Relaxed structures from a DFT study of the reaction SiCl2* → SiCl* + Cl* (decomposition of an adsorbed fragment; the group's Cl moves to a surface Si atom that is two bonds from its site) bridging the two atoms of one dimer (Si and Si) on otherwise clean Si(001)-2×1

They can include metastable forms and reference structures, such as a clean host or a free molecule. Learned potentials proposed many of the starting structures, and made any amorphous part.

A slab (Cl2H32Si113), relaxed in r2SCAN+rVV10 with the first 64 atoms held:
147
Lattice="15.3748 0 0 0 15.3748 0 0 0 25" pbc="T T F"
H 1.922 0.789 6
H 5.766 0.789 6
H 9.609 0.789 6
H 13.453 0.789 6
H 1.922 3.055 6
H 5.766 3.055 6
H 9.609 3.055 6
H 13.453 3.055 6
H 1.922 4.633 6
H 5.766 4.633 6
H 9.609 4.633 6
H 13.453 4.633 6
H 1.922 6.899 6
H 5.766 6.899 6
H 9.609 6.899 6
H 13.453 6.899 6
H 1.922 8.476 6
H 5.766 8.476 6
H 9.609 8.476 6
H 13.453 8.476 6
H 1.922 10.742 6
H 5.766 10.742 6
H 9.609 10.742 6
H 13.453 10.742 6
H 1.922 12.32 6
H 5.766 12.32 6
H 9.609 12.32 6
H 13.453 12.32 6
H 1.922 14.586 6
H 5.766 14.586 6
H 9.609 14.586 6
H 13.453 14.586 6
Si 1.922 1.922 6.968
Si 5.766 1.922 6.968
Si 9.609 1.922 6.968
Si 13.453 1.922 6.968
Si 1.922 5.766 6.968
Si 5.766 5.766 6.968
Si 9.609 5.766 6.968
Si 13.453 5.766 6.968
Si 1.922 9.609 6.968
Si 5.766 9.609 6.968
Si 9.609 9.609 6.968
Si 13.453 9.609 6.968
Si 1.922 13.453 6.968
Si 5.766 13.453 6.968
Si 9.609 13.453 6.968
Si 13.453 13.453 6.968
Si 0 1.922 8.327
Si 3.844 1.922 8.327
Si 7.687 1.922 8.327
Si 11.531 1.922 8.327
Si 0 5.766 8.327
Si 3.844 5.766 8.327
Si 7.687 5.766 8.327
Si 11.531 5.766 8.327
Si 0 9.609 8.327
Si 3.844 9.609 8.327
Si 7.687 9.609 8.327
Si 11.531 9.609 8.327
Si 0 13.453 8.327
Si 3.844 13.453 8.327
Si 7.687 13.453 8.327
Si 11.531 13.453 8.327
Si 3.897 0.003 9.675
Si 7.67 0 9.686
Si 11.588 -0.001 9.689
Si 3.866 3.844 9.687
Si 7.63 3.848 9.689
Si 11.544 3.846 9.69
Si 15.32 3.84 9.675
Si 3.902 7.684 9.676
Si 7.666 7.685 9.684
Si 11.577 7.688 9.691
Si 15.357 7.686 9.683
Si 3.861 11.532 9.681
Si 7.64 11.529 9.688
Si 11.562 11.532 9.679
Si 15.321 11.536 9.675
Si 15.348 15.373 9.692
Si 1.947 -0.001 10.94
Si 1.895 3.841 10.94
Si 1.951 7.687 10.939
Si 1.895 11.533 10.94
Si 9.605 11.532 10.942
Si 9.579 3.859 10.964
Si 9.622 7.691 10.962
Si 9.635 15.371 10.954
Si 5.781 0.009 11.123
Si 5.743 3.846 11.149
Si 13.436 3.824 11.125
Si 5.783 7.678 11.132
Si 13.476 7.685 11.133
Si 5.74 11.535 11.128
Si 13.443 11.547 11.127
Si 13.469 15.363 11.159
Si 1.92 1.92 12.267
Si 9.609 1.926 12.282
Si 1.929 5.764 12.264
Si 9.586 5.789 12.311
Si 1.926 9.609 12.265
Si 9.611 9.62 12.275
Si 9.649 13.439 12.275
Si 1.919 13.454 12.27
Si 5.761 1.917 12.549
Si 13.494 5.744 12.516
Si 5.742 9.608 12.519
Si 13.484 9.622 12.512
Si 5.741 13.466 12.521
Si 13.451 1.918 12.557
Si 5.77 5.766 12.561
Si 13.433 13.442 12.58
Si 7.769 9.635 13.74
Si 11.465 9.658 13.742
Si 7.776 13.422 13.735
Si 3.735 1.813 13.803
Si 11.425 1.804 13.82
Si 0.108 2.022 13.804
Si 7.783 2.015 13.811
Si 0.121 5.648 13.803
Si 7.788 5.702 13.845
Si 11.482 5.75 13.768
Si 3.739 5.874 13.804
Si 3.737 9.503 13.799
Si 0.113 9.72 13.797
Si 0.102 13.339 13.805
Si 11.4 13.462 13.849
Si 3.734 13.566 13.804
Si 8.719 0.016 14.543
Si 2.856 3.843 14.538
Si 0.99 7.687 14.529
Si 2.86 11.534 14.537
Si 0.992 15.366 14.538
Si 10.513 3.805 14.579
Si 8.346 7.711 14.93
Si 10.913 7.719 14.875
Si 8.432 11.526 14.954
Si 10.818 11.498 15.038
Si 8.284 3.843 15.241
Si 10.928 15.344 15.244
Si 3.216 0.002 15.267
Si 0.632 3.835 15.264
Si 3.212 7.69 15.259
Si 0.635 11.528 15.264
Si 9.678 7.985 16.84
Cl 7.552 11.576 16.84
Cl 9.685 6.118 17.797

A slab (Cl2H32Si113), relaxed in r2SCAN+rVV10 with the first 64 atoms held:
147
Lattice="15.3748 0 0 0 15.3748 0 0 0 25" pbc="T T F"
H 1.922 0.789 6
H 5.766 0.789 6
H 9.609 0.789 6
H 13.453 0.789 6
H 1.922 3.055 6
H 5.766 3.055 6
H 9.609 3.055 6
H 13.453 3.055 6
H 1.922 4.633 6
H 5.766 4.633 6
H 9.609 4.633 6
H 13.453 4.633 6
H 1.922 6.899 6
H 5.766 6.899 6
H 9.609 6.899 6
H 13.453 6.899 6
H 1.922 8.476 6
H 5.766 8.476 6
H 9.609 8.476 6
H 13.453 8.476 6
H 1.922 10.742 6
H 5.766 10.742 6
H 9.609 10.742 6
H 13.453 10.742 6
H 1.922 12.32 6
H 5.766 12.32 6
H 9.609 12.32 6
H 13.453 12.32 6
H 1.922 14.586 6
H 5.766 14.586 6
H 9.609 14.586 6
H 13.453 14.586 6
Si 1.922 1.922 6.968
Si 5.766 1.922 6.968
Si 9.609 1.922 6.968
Si 13.453 1.922 6.968
Si 1.922 5.766 6.968
Si 5.766 5.766 6.968
Si 9.609 5.766 6.968
Si 13.453 5.766 6.968
Si 1.922 9.609 6.968
Si 5.766 9.609 6.968
Si 9.609 9.609 6.968
Si 13.453 9.609 6.968
Si 1.922 13.453 6.968
Si 5.766 13.453 6.968
Si 9.609 13.453 6.968
Si 13.453 13.453 6.968
Si 0 1.922 8.327
Si 3.844 1.922 8.327
Si 7.687 1.922 8.327
Si 11.531 1.922 8.327
Si 0 5.766 8.327
Si 3.844 5.766 8.327
Si 7.687 5.766 8.327
Si 11.531 5.766 8.327
Si 0 9.609 8.327
Si 3.844 9.609 8.327
Si 7.687 9.609 8.327
Si 11.531 9.609 8.327
Si 0 13.453 8.327
Si 3.844 13.453 8.327
Si 7.687 13.453 8.327
Si 11.531 13.453 8.327
Si 3.897 0.002 9.674
Si 7.67 0 9.684
Si 11.587 -0.002 9.687
Si 15.351 0 9.688
Si 3.865 3.843 9.687
Si 7.632 3.847 9.69
Si 11.544 3.845 9.689
Si 15.317 3.841 9.677
Si 3.903 7.685 9.678
Si 7.668 7.686 9.686
Si 11.576 7.688 9.692
Si 15.355 7.686 9.685
Si 3.862 11.531 9.683
Si 7.637 11.53 9.684
Si 11.56 11.532 9.677
Si 15.32 11.534 9.676
Si 1.948 0 10.939
Si 1.893 3.841 10.94
Si 1.951 7.686 10.939
Si 1.896 11.532 10.94
Si 9.6 11.528 10.937
Si 9.582 3.857 10.965
Si 9.622 7.69 10.966
Si 9.632 15.37 10.952
Si 5.782 0.006 11.122
Si 5.742 3.844 11.146
Si 13.432 3.831 11.129
Si 5.785 7.678 11.134
Si 13.474 7.686 11.137
Si 5.743 11.53 11.132
Si 13.44 11.544 11.128
Si 13.474 15.372 11.15
Si 1.919 1.921 12.268
Si 9.611 1.921 12.278
Si 1.926 5.764 12.265
Si 9.587 5.781 12.312
Si 1.926 9.608 12.266
Si 9.61 9.623 12.272
Si 9.645 13.437 12.268
Si 1.921 13.454 12.267
Si 5.756 1.914 12.545
Si 13.482 5.749 12.529
Si 5.751 9.605 12.53
Si 13.479 9.621 12.523
Si 5.742 13.464 12.522
Si 13.45 1.922 12.557
Si 5.767 5.763 12.559
Si 13.448 13.452 12.561
Si 11.448 9.64 13.744
Si 7.779 13.427 13.739
Si 3.733 1.812 13.803
Si 11.422 1.814 13.817
Si 0.106 2.027 13.806
Si 7.78 2.01 13.802
Si 0.117 5.651 13.804
Si 7.787 5.695 13.833
Si 11.467 5.773 13.786
Si 3.737 5.873 13.803
Si 3.738 9.498 13.801
Si 7.784 9.618 13.755
Si 0.113 9.721 13.8
Si 0.108 13.345 13.801
Si 11.417 13.516 13.815
Si 3.734 13.566 13.803
Si 8.727 0.022 14.54
Si 2.853 3.844 14.538
Si 0.99 7.687 14.534
Si 2.863 11.531 14.535
Si 0.991 15.373 14.54
Si 10.511 3.814 14.585
Si 8.354 7.686 14.948
Si 10.871 7.719 14.932
Si 10.816 11.545 14.943
Si 8.426 11.529 14.965
Si 8.278 3.835 15.224
Si 3.215 0.001 15.267
Si 0.63 3.839 15.268
Si 3.212 7.687 15.262
Si 0.64 11.532 15.259
Si 10.939 15.359 15.253
Si 9.636 7.87 16.92
Cl 7.613 11.562 16.876
Cl 9.698 5.941 17.748

A slab (Cl2H32Si113), relaxed in r2SCAN+rVV10 with the first 64 atoms held:
147
Lattice="15.3748 0 0 0 15.3748 0 0 0 25" pbc="T T F"
H 1.922 0.789 6
H 5.766 0.789 6
H 9.609 0.789 6
H 13.453 0.789 6
H 1.922 3.055 6
H 5.766 3.055 6
H 9.609 3.055 6
H 13.453 3.055 6
H 1.922 4.633 6
H 5.766 4.633 6
H 9.609 4.633 6
H 13.453 4.633 6
H 1.922 6.899 6
H 5.766 6.899 6
H 9.609 6.899 6
H 13.453 6.899 6
H 1.922 8.476 6
H 5.766 8.476 6
H 9.609 8.476 6
H 13.453 8.476 6
H 1.922 10.742 6
H 5.766 10.742 6
H 9.609 10.742 6
H 13.453 10.742 6
H 1.922 12.32 6
H 5.766 12.32 6
H 9.609 12.32 6
H 13.453 12.32 6
H 1.922 14.586 6
H 5.766 14.586 6
H 9.609 14.586 6
H 13.453 14.586 6
Si 1.922 1.922 6.968
Si 5.766 1.922 6.968
Si 9.609 1.922 6.968
Si 13.453 1.922 6.968
Si 1.922 5.766 6.968
Si 5.766 5.766 6.968
Si 9.609 5.766 6.968
Si 13.453 5.766 6.968
Si 1.922 9.609 6.968
Si 5.766 9.609 6.968
Si 9.609 9.609 6.968
Si 13.453 9.609 6.968
Si 1.922 13.453 6.968
Si 5.766 13.453 6.968
Si 9.609 13.453 6.968
Si 13.453 13.453 6.968
Si 0 1.922 8.327
Si 3.844 1.922 8.327
Si 7.687 1.922 8.327
Si 11.531 1.922 8.327
Si 0 5.766 8.327
Si 3.844 5.766 8.327
Si 7.687 5.766 8.327
Si 11.531 5.766 8.327
Si 0 9.609 8.327
Si 3.844 9.609 8.327
Si 7.687 9.609 8.327
Si 11.531 9.609 8.327
Si 0 13.453 8.327
Si 3.844 13.453 8.327
Si 7.687 13.453 8.327
Si 11.531 13.453 8.327
Si 7.671 0.001 9.686
Si 15.356 -0.001 9.686
Si 3.862 3.84 9.68
Si 7.64 3.848 9.693
Si 11.549 3.849 9.69
Si 15.32 3.84 9.675
Si 3.901 7.686 9.677
Si 7.668 7.685 9.684
Si 11.582 7.686 9.688
Si 15.358 7.687 9.681
Si 3.857 11.533 9.683
Si 7.628 11.532 9.685
Si 11.546 11.534 9.689
Si 15.314 11.534 9.676
Si 3.905 15.372 9.681
Si 11.59 15.373 9.686
Si 1.896 3.838 10.938
Si 1.95 7.69 10.939
Si 1.888 11.532 10.94
Si 1.952 15.37 10.94
Si 9.633 15.371 10.948
Si 9.593 3.87 10.975
Si 9.626 7.706 10.956
Si 9.578 11.559 10.953
Si 5.74 3.828 11.133
Si 13.437 3.827 11.129
Si 5.784 7.687 11.129
Si 13.48 7.694 11.131
Si 5.734 11.536 11.133
Si 13.434 11.544 11.13
Si 5.791 15.356 11.137
Si 13.481 15.362 11.143
Si 1.922 1.917 12.267
Si 9.63 1.933 12.27
Si 1.925 5.764 12.256
Si 9.609 5.807 12.321
Si 1.919 9.61 12.269
Si 9.598 9.629 12.259
Si 1.919 13.451 12.273
Si 9.621 13.468 12.305
Si 5.748 1.901 12.538
Si 13.462 1.91 12.546
Si 5.731 5.753 12.524
Si 13.504 5.757 12.513
Si 5.755 9.612 12.526
Si 13.471 9.621 12.526
Si 5.774 13.444 12.562
Si 13.44 13.448 12.566
Si 11.428 9.675 13.73
Si 3.733 1.8 13.808
Si 11.444 1.76 13.803
Si 7.786 1.913 13.766
Si 0.11 2.017 13.802
Si 0.126 5.652 13.8
Si 7.736 5.696 13.795
Si 11.508 5.789 13.791
Si 3.725 5.868 13.798
Si 3.739 9.502 13.795
Si 0.105 9.724 13.807
Si 7.782 9.712 13.756
Si 0.1 13.337 13.808
Si 7.788 13.3 13.844
Si 11.408 13.501 13.814
Si 3.739 13.555 13.802
Si 2.853 3.833 14.535
Si 0.992 7.692 14.532
Si 2.85 11.528 14.535
Si 8.726 15.295 14.546
Si 0.991 15.362 14.541
Si 10.623 3.795 14.555
Si 8.291 7.714 14.819
Si 10.863 7.736 14.912
Si 8.379 3.809 15.025
Si 10.76 11.553 14.975
Si 8.347 11.472 15.242
Si 0.63 3.834 15.26
Si 3.217 7.688 15.255
Si 0.63 11.53 15.273
Si 10.945 15.335 15.272
Si 3.216 15.363 15.269
Si 9.519 7.768 16.808
Cl 11.678 11.49 16.848
Cl 9.491 5.819 17.573
